Relaxed point defects in Al2CTe (Pna21)

Each is one defect in a periodic cell, named by the atoms that it adds and removes. Nearby atoms may have rearranged, and its site needn't be the most stable one. Unless it was free, the lattice is the bulk crystal's, which may come from another functional.

One C vacancy (Al32C15Te16, charge -4), loosely relaxed in r2SCAN:
63
Lattice="-6.3739 -7.6435 6.1388 6.3739 -7.6435 6.1388 -6.3739 7.6435 6.1388" pbc="T T T"
Al 0.94 -2.426 2.651
Al -2.248 -1.423 2.653
C -0.356 -0.986 3.024
Al -0.233 -0.492 4.933
Al -3.496 -3.32 5.019
Al 2.261 -6.283 5.778
Al -1.006 -5.229 5.77
Al -4.117 1.374 5.755
Al -4.6 -6.113 5.934
C 0.337 -6.669 6.129
C -2.903 -4.826 6.146
C 3.554 -4.831 6.142
Te 0.531 -2.86 6.111
Te -5.885 -2.776 6.129
Te -2.631 -0.939 6.13
C -6.019 1.003 6.134
C -2.841 2.826 6.109
Te -5.867 4.764 6.117
Al -6.235 -7.232 7.719
Al -2.883 3.336 8.019
Al 0.267 -7.119 8.06
Al -2.972 -4.371 8.065
Al 3.502 -4.325 8.053
Al -6.112 0.54 8.057
Al 0.927 -10.099 8.817
Al -2.244 -9.016 8.796
Al -5.455 -2.421 8.814
Al 0.933 -2.41 8.807
Al -8.635 -1.363 8.818
Al -2.225 -1.389 8.85
C -3.536 -10.493 9.188
C 2.831 -10.519 9.215
C -0.339 -8.602 9.202
Te 2.705 -6.705 9.2
Te -0.506 -4.745 9.192
C -3.538 -2.847 9.196
C -6.732 -0.937 9.203
C -0.336 -0.95 9.171
Te -3.68 0.951 9.207
Te -6.883 2.88 9.232
Te -3.688 -6.717 9.251
Te -6.854 -4.684 9.27
Al -3.38 -10.996 11.109
Al -0.221 -8.149 11.143
Al -9.804 -3.296 11.128
Al -3.445 -3.306 11.13
Al -6.644 -0.551 11.148
Al -0.119 -0.212 11.081
Al -4.074 -6.273 11.891
Al -7.287 -5.155 11.901
Al -0.889 -5.162 11.9
Al -0.912 -13.265 12.088
C -5.999 -6.647 12.237
Te -2.643 -8.634 12.27
C -2.797 -4.792 12.267
Te -5.812 -2.901 12.275
Te -9.013 -1.007 12.268
Te -2.724 -1.016 12.26
Al -6.102 -7.086 14.172
Al -2.934 -4.368 14.199
C -3.545 -10.486 15.327
Te -3.694 -6.698 15.328
Te -6.904 -4.71 15.323

One C vacancy (Al32C15Te16, charge +2), loosely relaxed in r2SCAN:
63
Lattice="-6.3739 -7.6435 6.1388 6.3739 -7.6435 6.1388 -6.3739 7.6435 6.1388" pbc="T T T"
Al 0.927 -2.457 2.692
Al -2.265 -1.372 2.696
C -0.359 -0.993 3.077
Al -3.432 -3.309 4.964
Al -0.269 -0.522 5.01
Al -3.92 -6.325 5.74
Al 2.235 -6.26 5.731
Al -0.896 -5.201 5.737
Al -4.119 1.384 5.744
C 0.352 -6.681 6.121
C -2.799 -4.778 6.127
C 3.476 -4.768 6.129
Te -5.84 -2.923 6.141
Te -2.694 -0.938 6.126
C -6.018 0.975 6.128
C -2.834 2.852 6.126
Te 0.503 -2.879 6.152
Te -5.843 4.805 6.151
Al 0.25 -7.133 8.047
Al 3.404 -4.35 8.063
Al -2.908 -4.323 8.056
Al -6.122 0.513 8.053
Al -2.948 3.288 8.056
Al -6.082 -7.118 8.195
Al 0.936 -10.069 8.829
Al -2.251 -9.048 8.836
Al 0.933 -2.455 8.821
Al -5.437 -2.443 8.828
Al -8.631 -1.396 8.814
Al -2.281 -1.369 8.804
C -3.547 -10.497 9.19
C 2.832 -10.486 9.186
C -0.36 -8.622 9.2
Te -3.677 -6.693 9.188
Te 2.667 -6.705 9.201
Te -6.903 -4.775 9.158
Te -0.508 -4.774 9.213
C -3.54 -2.846 9.197
C -6.732 -0.989 9.185
C -0.364 -0.98 9.173
Te -3.701 0.939 9.21
Te -6.89 2.871 9.188
Al -3.484 -10.909 11.116
Al -0.271 -8.151 11.115
Al -9.823 -3.314 11.113
Al -3.431 -3.29 11.119
Al -0.289 -0.594 11.084
Al -6.608 -0.522 11.104
Al -1.038 -12.684 11.817
Al -4.124 -6.247 11.901
Al -7.307 -5.2 11.894
Al -0.943 -5.211 11.885
Te -2.687 -8.566 12.276
C -6.024 -6.662 12.265
C -2.835 -4.781 12.264
Te -5.851 -2.844 12.287
Te -9.008 -0.991 12.287
Te -2.643 -0.897 12.289
Al -6.126 -7.131 14.18
Al -2.928 -4.329 14.188
C -3.543 -10.494 15.335
Te -6.873 -4.781 15.348
Te -3.716 -6.71 15.359

One C vacancy (Al32C15Te16, charge -2), relaxed in r2SCAN:
63
Lattice="-6.3739 -7.6435 6.1388 6.3739 -7.6435 6.1388 -6.3739 7.6435 6.1388" pbc="T T T"
Al 0.935 -2.377 2.63
Al -2.244 -1.391 2.673
C -0.349 -0.924 3.027
Al -0.253 -0.479 4.947
Al -3.49 -3.381 5.001
Al -0.972 -5.237 5.747
Al 2.208 -6.286 5.783
Al -4.105 1.353 5.753
Al -4.205 -6.475 5.896
C 0.317 -6.689 6.14
C -2.883 -4.888 6.138
Te -5.905 -3.023 6.138
Te 0.469 -2.845 6.11
Te -2.676 -0.967 6.12
C -6.007 0.948 6.131
C -2.846 2.831 6.129
Te -5.891 4.834 6.1
C 3.42 -4.788 6.161
Al -6.21 -7.005 7.951
Al -2.922 3.318 8.048
Al 0.255 -7.124 8.076
Al -2.942 -4.375 8.06
Al 3.427 -4.316 8.074
Al -6.1 0.535 8.066
Al 0.945 -10.093 8.815
Al -2.244 -9.031 8.841
Al -5.436 -2.444 8.804
Al 0.922 -2.398 8.807
Al -8.627 -1.378 8.817
Al -2.239 -1.371 8.804
C -0.348 -0.93 9.109
C -3.556 -10.484 9.192
C 2.847 -10.51 9.217
C -0.339 -8.619 9.22
Te 2.692 -6.703 9.2
Te -0.496 -4.744 9.205
C -3.52 -2.846 9.18
C -6.717 -0.96 9.184
Te -3.681 0.946 9.224
Te -6.863 2.905 9.209
Te -3.68 -6.702 9.251
Te -6.9 -4.659 9.314
Al -0.146 -0.086 10.917
Al -3.484 -10.963 11.116
Al -9.848 -3.311 11.137
Al -3.382 -3.275 11.115
Al -6.605 -0.551 11.121
Al -0.247 -8.216 11.155
Al -4.072 -6.247 11.886
Al -0.884 -5.191 11.893
Al -7.287 -5.145 11.942
Al -1.154 -13.253 12.074
C -5.994 -6.635 12.22
Te -2.673 -8.626 12.275
C -2.785 -4.774 12.262
Te -5.763 -2.859 12.274
Te -8.952 -1.036 12.283
Te -2.601 -0.925 12.277
Al -6.094 -7.078 14.131
Al -2.905 -4.341 14.191
C -3.564 -10.468 15.347
Te -3.669 -6.698 15.31
Te -6.891 -4.711 15.292

One C vacancy (Al32C15Te16, charge -3, atomic moments summing to 0.3 μB), relaxed in r2SCAN:
63
Lattice="-6.3739 -7.6435 6.1388 6.3739 -7.6435 6.1388 -6.3739 7.6435 6.1388" pbc="T T T"
Al 0.939 -2.398 2.639
Al -2.245 -1.406 2.658
C -0.352 -0.95 3.022
Al -0.244 -0.484 4.938
Al -3.485 -3.346 5.009
Al 2.234 -6.285 5.779
Al -0.98 -5.226 5.759
Al -4.112 1.368 5.755
Al -4.394 -6.288 5.919
C 0.328 -6.677 6.135
C -2.88 -4.847 6.144
C 3.491 -4.812 6.148
Te -5.886 -2.909 6.135
Te 0.51 -2.847 6.112
Te -2.656 -0.948 6.122
C -6.012 0.969 6.131
C -2.841 2.833 6.119
Te -5.886 4.798 6.113
Al -6.219 -7.115 7.823
Al -2.9 3.327 8.035
Al 0.262 -7.12 8.068
Al -2.954 -4.371 8.065
Al 3.468 -4.323 8.064
Al -6.105 0.537 8.061
Al 0.936 -10.097 8.814
Al -2.244 -9.019 8.814
Al -5.446 -2.432 8.811
Al 0.929 -2.407 8.808
Al -8.63 -1.371 8.817
Al -2.234 -1.38 8.826
C -0.343 -0.944 9.142
C -3.543 -10.486 9.188
C 2.84 -10.513 9.214
C -0.338 -8.611 9.209
Te 2.7 -6.706 9.203
Te -0.504 -4.743 9.199
C -3.531 -2.846 9.189
C -6.725 -0.947 9.197
Te -3.679 0.953 9.217
Te -6.872 2.891 9.218
Te -3.681 -6.713 9.256
Te -6.872 -4.679 9.284
Al -0.136 -0.168 11.004
Al -3.431 -10.98 11.111
Al -9.829 -3.296 11.137
Al -3.419 -3.292 11.123
Al -6.635 -0.548 11.138
Al -0.231 -8.194 11.151
Al -4.075 -6.259 11.892
Al -7.288 -5.153 11.917
Al -0.886 -5.181 11.896
Al -1.034 -13.27 12.079
C -5.999 -6.643 12.232
Te -2.669 -8.629 12.27
C -2.791 -4.783 12.264
Te -5.803 -2.886 12.275
Te -9.005 -0.994 12.272
Te -2.671 -0.974 12.265
Al -6.099 -7.084 14.155
Al -2.918 -4.355 14.195
C -3.552 -10.479 15.338
Te -3.683 -6.697 15.318
Te -6.897 -4.718 15.32

One C vacancy (Al32C15Te16, charge +1, atomic moments summing to 0.4 μB), loosely relaxed in r2SCAN:
63
Lattice="-6.3739 -7.6435 6.1388 6.3739 -7.6435 6.1388 -6.3739 7.6435 6.1388" pbc="T T T"
Al 0.931 -2.459 2.667
Al -2.243 -1.367 2.697
C -0.33 -0.983 3.069
Al -3.459 -3.322 4.99
Al -0.253 -0.524 4.998
Al 2.219 -6.271 5.742
Al -4.118 1.378 5.733
Al -0.909 -5.203 5.752
Al -3.978 -6.349 5.922
C 0.338 -6.682 6.13
C 3.464 -4.781 6.11
Te -5.901 -2.991 6.12
Te 0.498 -2.873 6.148
Te -2.703 -0.945 6.116
C -6.016 0.972 6.128
C -2.842 2.851 6.104
Te -5.895 4.887 6.115
C -2.802 -4.784 6.159
Al 3.426 -4.347 8.042
Al -2.953 3.297 8.031
Al 0.256 -7.123 8.06
Al -2.887 -4.315 8.08
Al -6.115 0.513 8.054
Al -5.955 -7.132 8.172
Al 0.955 -10.058 8.824
Al -2.237 -9.059 8.834
Al -5.451 -2.461 8.807
Al 0.93 -2.434 8.827
Al -8.638 -1.386 8.828
Al -2.288 -1.37 8.787
Te -6.889 -4.801 9.145
C -0.382 -0.966 9.146
C -3.547 -10.501 9.187
C 2.848 -10.484 9.206
C -0.347 -8.618 9.206
Te 2.675 -6.698 9.203
Te -0.486 -4.757 9.226
C -3.547 -2.842 9.201
C -6.73 -0.987 9.181
Te -3.701 0.947 9.209
Te -6.883 2.867 9.202
Te -3.589 -6.684 9.267
Al -0.378 -0.381 11.028
Al -3.492 -10.923 11.113
Al -0.268 -8.17 11.129
Al -9.846 -3.303 11.114
Al -3.433 -3.294 11.128
Al -6.607 -0.526 11.106
Al -1.094 -12.87 11.684
Al -4.103 -6.253 11.927
Al -7.307 -5.203 11.869
Al -0.929 -5.192 11.9
C -6.013 -6.661 12.249
Te -2.678 -8.589 12.296
C -2.825 -4.778 12.29
Te -5.848 -2.859 12.265
Te -8.976 -1 12.297
Te -2.671 -0.922 12.299
Al -6.125 -7.12 14.162
Al -2.924 -4.336 14.216
C -3.541 -10.497 15.33
Te -6.88 -4.731 15.251
Te -3.74 -6.704 15.429

One C vacancy (Al32C15Te16, charge -1, atomic moments summing to 0.4 μB), relaxed in r2SCAN:
63
Lattice="-6.3739 -7.6435 6.1388 6.3739 -7.6435 6.1388 -6.3739 7.6435 6.1388" pbc="T T T"
Al 0.931 -2.381 2.648
Al -2.269 -1.393 2.683
C -0.378 -0.945 3.062
Al -3.483 -3.361 4.985
Al -0.274 -0.496 4.981
Al -4.096 -6.452 5.691
Al -0.945 -5.227 5.731
Al 2.225 -6.281 5.779
Al -4.104 1.367 5.763
C 0.333 -6.687 6.133
C -2.862 -4.872 6.105
Te 0.49 -2.86 6.12
Te -2.692 -0.965 6.13
C -6.008 0.957 6.13
C -2.839 2.842 6.149
Te -5.876 4.845 6.108
C 3.449 -4.789 6.171
Te -5.895 -3.021 6.154
Al -2.952 -4.37 8.035
Al 0.254 -7.129 8.067
Al -6.332 -6.985 8.066
Al 3.41 -4.321 8.086
Al -6.108 0.535 8.062
Al -2.922 3.304 8.073
Al 0.921 -10.102 8.832
Al -2.258 -9.024 8.839
Al -5.427 -2.431 8.802
Al 0.921 -2.417 8.798
Al -8.62 -1.39 8.804
Al -2.235 -1.367 8.81
C -0.336 -0.94 9.123
C -3.552 -10.483 9.196
C 2.828 -10.51 9.203
C -0.353 -8.617 9.218
Te -3.763 -6.701 9.163
Te 2.683 -6.703 9.211
Te -0.518 -4.759 9.196
C -3.517 -2.844 9.174
C -6.718 -0.963 9.183
Te -3.692 0.942 9.226
Te -6.868 2.91 9.188
Te -6.92 -4.633 9.342
Al -0.065 -0.223 10.965
Al -3.461 -10.96 11.121
Al -0.252 -8.201 11.149
Al -9.835 -3.31 11.139
Al -3.384 -3.268 11.105
Al -6.599 -0.545 11.117
Al -4.096 -6.24 11.851
Al -0.894 -5.192 11.881
Al -7.29 -5.153 11.955
Al -1.097 -13.203 12.158
Te -2.685 -8.607 12.25
C -6.003 -6.641 12.231
C -2.798 -4.775 12.239
Te -5.769 -2.847 12.303
Te -8.957 -1.019 12.273
Te -2.564 -0.9 12.264
Al -6.092 -7.087 14.143
Al -2.91 -4.328 14.168
C -3.566 -10.469 15.348
Te -3.634 -6.701 15.259
Te -6.889 -4.77 15.371

One Te vacancy (Al32C16Te15, charge +2), relaxed in r2SCAN:
63
Lattice="-6.3739 -7.6435 6.1388 6.3739 -7.6435 6.1388 -6.3739 7.6435 6.1388" pbc="T T T"
Al -2.253 -1.349 2.644
Al 0.925 -2.441 2.693
C -0.362 -0.969 3.059
Al -3.195 -3.309 4.882
Al -0.277 -0.539 4.987
Al -4.143 -6.251 5.704
Al 2.215 -6.264 5.725
Al -4.096 1.408 5.732
Al -0.954 -5.174 5.773
C -6.026 -6.697 6.119
C 0.324 -6.648 6.128
C -2.897 -4.761 6.128
C 3.514 -4.811 6.114
Te 0.525 -2.869 6.132
Te -2.791 -0.993 6.146
C -5.998 1.011 6.136
C -2.796 2.854 6.113
Te -5.84 4.762 6.143
Al 3.436 -4.337 8.039
Al -2.909 3.31 8.043
Al -6.099 -7.14 8.057
Al 0.273 -7.097 8.052
Al -2.978 -4.338 8.067
Al -6.096 0.517 8.056
Al 0.949 -10.059 8.839
Al -2.262 -9.032 8.806
Al 0.931 -2.44 8.807
Al -8.622 -1.4 8.823
Al -2.263 -1.374 8.82
Te -6.856 -4.722 9.083
C -3.542 -10.494 9.177
C 2.844 -10.483 9.172
C -0.343 -8.609 9.197
Te -3.696 -6.714 9.207
Te 2.693 -6.687 9.203
Te -0.535 -4.755 9.185
C -3.542 -2.842 9.219
Al -5.439 -2.421 9.187
C -6.727 -0.961 9.2
C -0.36 -0.976 9.178
Te -3.685 0.956 9.19
Te -6.891 2.882 9.202
Al -0.325 -7.921 11.014
Al -3.436 -10.961 11.092
Al -9.801 -3.3 11.111
Al -3.411 -3.316 11.145
Al -0.24 -0.574 11.106
Al -6.679 -0.482 11.135
Al -1.086 -13.107 11.818
Al -4.116 -6.277 11.876
Al -7.281 -5.196 11.854
Al -0.924 -5.152 11.912
Te -2.544 -8.686 12.262
C -6.028 -6.68 12.257
C -2.834 -4.816 12.27
Te -5.864 -2.88 12.268
Te -9.069 -0.927 12.268
Te -2.686 -0.945 12.259
Al -6.117 -7.121 14.195
Al -2.932 -4.365 14.187
C -3.543 -10.495 15.324
Te -3.695 -6.719 15.322
Te -6.85 -4.709 15.424

One Te vacancy (Al32C16Te15, charge -2), loosely relaxed in r2SCAN:
63
Lattice="-6.3739 -7.6435 6.1388 6.3739 -7.6435 6.1388 -6.3739 7.6435 6.1388" pbc="T T T"
Al -2.218 -1.402 2.636
Al 0.93 -2.444 2.677
C -0.337 -0.961 3.058
Al -3.772 -3.102 4.951
Al -0.299 -0.51 4.991
Al -4.165 -6.186 5.718
Al -1.035 -5.137 5.7
Al 2.21 -6.238 5.756
Al -4.076 1.378 5.756
C -6.035 -6.668 6.14
C 0.285 -6.627 6.121
C 3.51 -4.776 6.148
C -2.976 -4.651 6.067
Te 0.493 -2.862 6.122
C -5.959 0.872 6.093
C -2.809 2.873 6.142
Te -5.91 4.727 6.129
Te -2.716 -0.93 6.178
Al -3.003 -4.273 8.005
Al -6.063 0.388 8
Al -6.105 -7.101 8.079
Al 0.225 -7.114 8.055
Al 3.452 -4.332 8.079
Al -2.908 3.312 8.076
Al -5.41 -2.359 8.564
Al -2.247 -9 8.839
Al 0.925 -2.444 8.827
Al -8.63 -1.388 8.83
Al -2.248 -1.388 8.834
Al 0.972 -10.056 9.03
C 2.902 -10.487 9.117
Te -6.835 -4.714 9.141
C -3.537 -10.478 9.201
C -0.366 -8.597 9.19
Te -3.698 -6.673 9.201
Te 2.682 -6.7 9.191
Te -0.544 -4.752 9.177
C -3.548 -2.828 9.207
C -6.752 -0.986 9.229
C -0.344 -0.967 9.204
Te -3.698 0.944 9.21
Te -6.851 2.846 9.172
Al -3.431 -10.914 11.137
Al -3.466 -3.34 11.11
Al -6.647 -0.536 11.14
Al -0.273 -0.527 11.132
Al 0.121 -8.487 11.153
Al -9.828 -3.281 11.15
Al -0.915 -5.349 11.832
Al -0.984 -12.894 11.936
Al -4.083 -6.313 11.892
Al -7.275 -5.177 11.852
C -2.8 -4.845 12.233
Te -2.503 -8.676 12.272
C -6.007 -6.68 12.269
Te -5.843 -2.892 12.324
Te -9.074 -0.912 12.28
Te -2.7 -0.923 12.253
Al -2.863 -4.324 14.147
Al -6.11 -7.113 14.204
Te -3.693 -6.681 15.322
C -3.552 -10.49 15.358
Te -6.865 -4.739 15.429

One Te vacancy (Al32C16Te15, charge -1, atomic moments summing to 0.3 μB), loosely relaxed in r2SCAN:
63
Lattice="-6.3739 -7.6435 6.1388 6.3739 -7.6435 6.1388 -6.3739 7.6435 6.1388" pbc="T T T"
Al 0.925 -2.448 2.683
Al -2.244 -1.394 2.668
C -0.349 -0.968 3.059
Al -3.741 -3.159 4.992
Al -0.274 -0.518 4.991
Al -4.154 -6.204 5.726
Al 2.225 -6.244 5.749
Al -1.013 -5.141 5.721
Al -4.078 1.384 5.759
C -6.03 -6.68 6.132
C 0.305 -6.627 6.124
C 3.533 -4.782 6.129
C -2.951 -4.682 6.096
Te 0.51 -2.864 6.131
Te -2.702 -0.936 6.148
C -5.97 0.908 6.108
C -2.8 2.871 6.126
Te -5.885 4.734 6.139
Al -2.994 -4.295 8.031
Al -6.083 0.457 8.027
Al -6.113 -7.112 8.072
Al 0.24 -7.115 8.057
Al 3.458 -4.335 8.064
Al -2.913 3.31 8.059
Al -5.4 -2.354 8.631
Al -2.253 -9.007 8.827
Al 0.931 -2.447 8.822
Al -8.621 -1.388 8.824
Al -2.251 -1.377 8.826
Al 0.943 -10.072 8.958
Te -6.837 -4.712 9.114
C -3.54 -10.484 9.193
C 2.861 -10.488 9.158
C -0.363 -8.607 9.189
Te -3.699 -6.688 9.21
Te 2.681 -6.695 9.201
Te -0.538 -4.76 9.177
C -3.54 -2.826 9.212
C -6.735 -0.971 9.217
C -0.347 -0.972 9.195
Te -3.701 0.95 9.212
Te -6.877 2.865 9.187
Al -3.433 -10.923 11.125
Al -9.817 -3.283 11.134
Al -3.463 -3.321 11.124
Al -6.634 -0.525 11.139
Al -0.268 -0.544 11.126
Al 0.022 -8.407 11.158
Al -0.923 -5.307 11.843
Al -0.993 -12.949 11.86
Al -4.083 -6.297 11.888
Al -7.265 -5.17 11.859
C -2.809 -4.825 12.249
Te -2.509 -8.672 12.264
C -6.003 -6.675 12.261
Te -5.852 -2.885 12.322
Te -9.065 -0.915 12.272
Te -2.692 -0.93 12.26
Al -6.112 -7.119 14.195
Al -2.901 -4.335 14.175
C -3.542 -10.492 15.343
Te -3.702 -6.694 15.332
Te -6.869 -4.744 15.392

One Al vacancy (Al31C16Te16, charge -3), loosely relaxed in r2SCAN:
63
Lattice="-6.3739 -7.6435 6.1388 6.3739 -7.6435 6.1388 -6.3739 7.6435 6.1388" pbc="T T T"
Al -2.27 -1.397 2.645
Al 0.935 -2.435 2.693
C -0.373 -0.984 3.031
Al -3.47 -3.331 4.983
Al -0.309 -0.514 4.962
Al -4.095 -6.296 5.721
Al -0.904 -5.208 5.748
Al 2.285 -6.249 5.755
Al -4.104 1.371 5.762
C -6.014 -6.676 6.113
C 0.383 -6.676 6.128
C -2.814 -4.82 6.11
C 3.55 -4.781 6.123
Te -5.868 -2.927 6.135
Te 0.523 -2.886 6.129
Te -2.749 -1.028 6.123
C -5.995 0.956 6.129
C -2.895 2.896 6.131
Te -5.784 4.829 6.143
Al 3.467 -4.32 8.044
Al -6.065 -7.132 8.051
Al 0.274 -7.122 8.061
Al -2.957 -4.423 8.054
Al -6.102 0.522 8.055
Al -2.933 3.335 8.06
Al -8.628 -1.359 8.742
Al 0.917 -10.088 8.812
Al -2.29 -8.951 8.828
Al -5.448 -2.47 8.816
Al 0.929 -2.436 8.807
Al -2.264 -1.432 8.796
C -3.536 -10.467 9.208
C 2.816 -10.495 9.2
C -0.359 -8.607 9.2
Te 2.694 -6.691 9.219
Te -6.895 -4.775 9.209
Te -0.493 -4.775 9.188
C -3.549 -2.892 9.181
C -6.714 -0.978 9.186
C -0.375 -1.003 9.213
Te -3.677 0.935 9.195
Te -6.862 2.872 9.231
Te -3.734 -6.691 9.275
Al -0.302 -8.178 11.149
Al -3.419 -3.406 11.104
Al -9.813 -3.248 11.116
Al -6.586 -0.543 11.127
Al -0.285 -0.533 11.135
Al -3.39 -10.884 11.155
Al -0.929 -12.852 11.89
Al -7.397 -5.248 11.922
Al -0.852 -5.172 11.904
Te -2.708 -8.553 12.245
Te -8.981 -0.933 12.244
C -6.407 -6.77 12.333
C -2.555 -4.53 12.321
Te -5.849 -2.922 12.264
Te -2.732 -0.901 12.252
Al -2.903 -4.305 14.149
Al -6.196 -7.155 14.154
C -3.537 -10.475 15.317
Te -3.725 -6.694 15.297
Te -6.892 -4.753 15.344

One Al vacancy (Al31C16Te16, charge -2, atomic moments summing to 0.5 μB), loosely relaxed in r2SCAN:
63
Lattice="-6.3739 -7.6435 6.1388 6.3739 -7.6435 6.1388 -6.3739 7.6435 6.1388" pbc="T T T"
Al -2.273 -1.389 2.63
Al 0.944 -2.456 2.663
C -0.365 -1.001 3.001
Al -0.259 -0.593 4.917
Al -3.434 -3.316 4.981
Al -4.099 -6.286 5.716
Al -4.122 1.387 5.749
Al 2.292 -6.251 5.754
Al -0.906 -5.222 5.751
C -6.012 -6.674 6.11
C 0.389 -6.687 6.13
C -2.814 -4.813 6.112
C 3.56 -4.777 6.124
Te -5.83 -2.882 6.125
Te 0.526 -2.896 6.126
C -6.003 0.956 6.129
C -2.905 2.9 6.126
Te -5.799 4.817 6.134
Te -2.671 -0.959 6.156
Al -6.052 -7.14 8.039
Al 3.459 -4.319 8.045
Al 0.274 -7.124 8.062
Al -2.957 -4.418 8.058
Al -6.111 0.524 8.055
Al -2.938 3.328 8.058
Al -8.63 -1.37 8.739
Al 0.921 -10.085 8.823
Al -2.293 -8.954 8.828
Al -5.446 -2.458 8.819
Al 0.923 -2.449 8.818
Al -2.271 -1.423 8.835
C -3.533 -10.473 9.203
C 2.823 -10.485 9.205
C -0.362 -8.611 9.197
Te 2.698 -6.685 9.215
Te -6.891 -4.782 9.205
Te -0.504 -4.781 9.196
C -3.552 -2.888 9.183
C -6.72 -0.978 9.187
C -0.378 -1.01 9.23
Te -3.688 0.937 9.199
Te -6.87 2.873 9.236
Te -3.741 -6.687 9.289
Al -3.382 -10.89 11.149
Al -0.31 -8.169 11.142
Al -3.408 -3.409 11.099
Al -9.824 -3.237 11.116
Al -6.601 -0.539 11.121
Al -0.288 -0.538 11.151
Al -0.92 -12.85 11.895
Al -7.415 -5.182 11.871
Al -0.866 -5.181 11.906
Te -2.728 -8.555 12.246
Te -8.99 -0.915 12.245
C -6.477 -6.809 12.343
C -2.573 -4.547 12.32
Te -5.841 -2.953 12.271
Te -2.737 -0.914 12.256
Al -2.894 -4.291 14.149
Al -6.169 -7.153 14.234
C -3.542 -10.476 15.319
Te -3.724 -6.69 15.271
Te -6.9 -4.753 15.362

One interstitial C atom (Al32C17Te16, charge +2), loosely relaxed in r2SCAN:
65
Lattice="-6.3739 -7.6435 6.1388 6.3739 -7.6435 6.1388 -6.3739 7.6435 6.1388" pbc="T T T"
Al 0.92 -2.458 2.695
Al -2.249 -1.369 2.725
C -0.353 -1.014 3.146
Al -3.425 -3.304 4.976
Al -0.29 -0.541 5.072
Al -3.694 -6.303 5.732
Al 2.221 -6.256 5.717
Al -0.834 -5.171 5.742
Al -4.134 1.396 5.73
C 0.356 -6.688 6.125
C -2.709 -4.722 6.148
C 3.39 -4.722 6.111
Te -5.858 -2.922 6.13
Te 0.486 -2.86 6.145
Te -2.745 -0.931 6.102
C -6.019 0.969 6.128
C -2.848 2.858 6.114
Te -5.86 4.781 6.138
C -5.548 -6.704 6.479
Al 3.402 -4.347 8.046
Al -6.109 0.507 8.049
Al -2.967 3.303 8.038
Al 0.26 -7.127 8.055
Al -2.874 -4.333 8.077
Al -5.957 -7.112 8.467
Al -2.325 -1.403 8.717
Al 0.964 -10.055 8.813
Al -5.449 -2.458 8.822
Al 0.94 -2.488 8.783
Al -8.622 -1.396 8.818
Al -2.231 -9.051 8.851
C -0.407 -1.05 9.064
C -3.555 -10.484 9.18
C 2.85 -10.489 9.201
C -0.338 -8.622 9.203
Te 2.677 -6.698 9.191
Te -6.905 -4.762 9.179
Te -0.481 -4.772 9.226
C -3.555 -2.867 9.193
C -6.721 -0.986 9.188
Te -3.681 0.933 9.2
Te -6.865 2.861 9.195
Te -3.555 -6.691 9.31
Al -0.514 -0.817 10.951
Al -3.551 -10.86 11.112
Al -0.248 -8.167 11.127
Al -9.832 -3.312 11.102
Al -3.456 -3.33 11.118
Al -6.598 -0.53 11.108
Al -1.191 -12.545 11.642
C -0.191 -14.295 11.839
Al -4.105 -6.26 11.946
Al -7.316 -5.197 11.891
Al -0.936 -5.218 11.9
Te -2.667 -8.576 12.3
C -6.022 -6.66 12.28
C -2.826 -4.788 12.289
Te -5.855 -2.877 12.267
Te -8.985 -1.006 12.315
Te -2.727 -0.943 12.326
Al -6.143 -7.14 14.189
Al -2.911 -4.329 14.206
Te -6.874 -4.73 15.247
C -3.538 -10.495 15.331
Te -3.715 -6.712 15.372

One interstitial C atom (Al32C17Te16, charge +4), loosely relaxed in r2SCAN:
65
Lattice="-6.3739 -7.6435 6.1388 6.3739 -7.6435 6.1388 -6.3739 7.6435 6.1388" pbc="T T T"
Al 0.948 -2.479 2.639
Al -2.231 -1.384 2.643
C -0.336 -0.985 3.023
Al -3.372 -3.429 4.825
Al -0.001 -0.555 4.891
Al -4.105 -6.326 5.674
Al 2.249 -6.251 5.738
Al -0.875 -5.2 5.676
Al -4.169 1.443 5.738
C -2.795 -4.873 6.007
C -5.995 -6.684 6.114
C 0.367 -6.654 6.137
C 3.548 -4.808 6.117
Te 0.51 -2.864 6.122
C -6.037 0.992 6.114
C -2.823 2.82 6.126
Te -5.848 4.742 6.119
Te -5.74 -2.919 6.196
Te -2.852 -1.091 6.365
C -4.039 -2.37 7.676
Al -2.85 -4.544 7.908
Al -6.073 -7.155 8.014
Al 0.264 -7.116 8.049
Al 3.421 -4.342 8.032
Al -6.153 0.525 8.034
Al -2.906 3.315 8.045
Al 0.953 -10.055 8.831
Al -2.237 -9.056 8.806
Al 0.96 -2.431 8.795
Al -8.699 -1.365 8.803
C -3.646 -2.684 8.982
Al -2.141 -1.151 9.045
C 2.855 -10.484 9.116
C -3.533 -10.493 9.186
C -0.342 -8.614 9.188
Te -3.698 -6.694 9.196
Te 2.705 -6.716 9.22
Te -6.919 -4.821 9.169
Te -0.554 -4.696 9.187
C -6.828 -0.895 9.221
C -0.249 -0.938 9.219
Te -3.737 0.98 9.201
Te -6.861 2.888 9.16
Al -5.762 -2.47 9.308
Al -3.425 -10.957 11.104
Al -0.261 -8.105 11.093
Al -9.808 -3.32 11.106
Al -0.15 -0.554 11.139
Al -6.729 -0.423 11.139
Al -3.486 -3.292 11.189
Al -0.963 -12.945 11.883
Al -4.116 -6.3 11.883
Al -7.328 -5.266 11.853
Al -0.938 -5.18 11.871
C -6.043 -6.715 12.249
C -2.853 -4.812 12.217
Te -5.906 -2.888 12.188
Te -2.659 -0.962 12.17
Te -2.637 -8.624 12.25
Te -9.072 -0.976 12.286
Al -2.912 -4.351 14.148
Al -6.078 -7.102 14.19
C -3.541 -10.511 15.323
Te -3.691 -6.691 15.287
Te -6.849 -4.717 15.359
